Relaxed crystal structures

Dy2Pd2Ge3 (Cmcm), relaxed in r2SCAN:
{"group": "Cmcm", "cell": {"a": 4.191, "b": 18.128, "c": 6.997}, "sites": [["Dy", "4c", 0, 0.0535, 0.25], ["Dy", "4c", 0, 0.8442, 0.25], ["Pd", "8f", 0, 0.3051, 0.5484], ["Ge", "4c", 0, 0.2228, 0.25], ["Ge", "8f", 0, 0.4373, 0.0665]]}

Ni5Pt2 (Cmmm), relaxed in r2SCAN:
{"group": "Cmmm", "cell": {"a": 25.587, "b": 3.655, "c": 3.619}, "sites": [["Ni", "2a", 0, 0, 0], ["Ni", "4g", 0.1412, 0, 0], ["Pt", "4g", 0.2886, 0, 0], ["Pt", "4g", 0.4294, 0, 0], ["Ni", "4h", 0.0704, 0, 0.5], ["Ni", "4h", 0.2118, 0, 0.5], ["Ni", "4h", 0.3587, 0, 0.5], ["Ni", "2c", 0.5, 0, 0.5]]}

Y3PdSi3 (C2/m), relaxed in r2SCAN:
{"group": "C2/m", "cell": {"a": 10.522, "b": 4.255, "c": 13.674, "beta": 110.41}, "sites": [["Y", "4i", 0.0283, 0, 0.3774], ["Y", "4i", 0.1037, 0, 0.9231], ["Y", "4i", 0.2434, 0, 0.2261], ["Pd", "4i", 0.2538, 0, 0.5974], ["Si", "4i", 0.3766, 0, 0.4553], ["Si", "4i", 0.3881, 0, 0.9243], ["Si", "4i", 0.4608, 0, 0.7696]]}
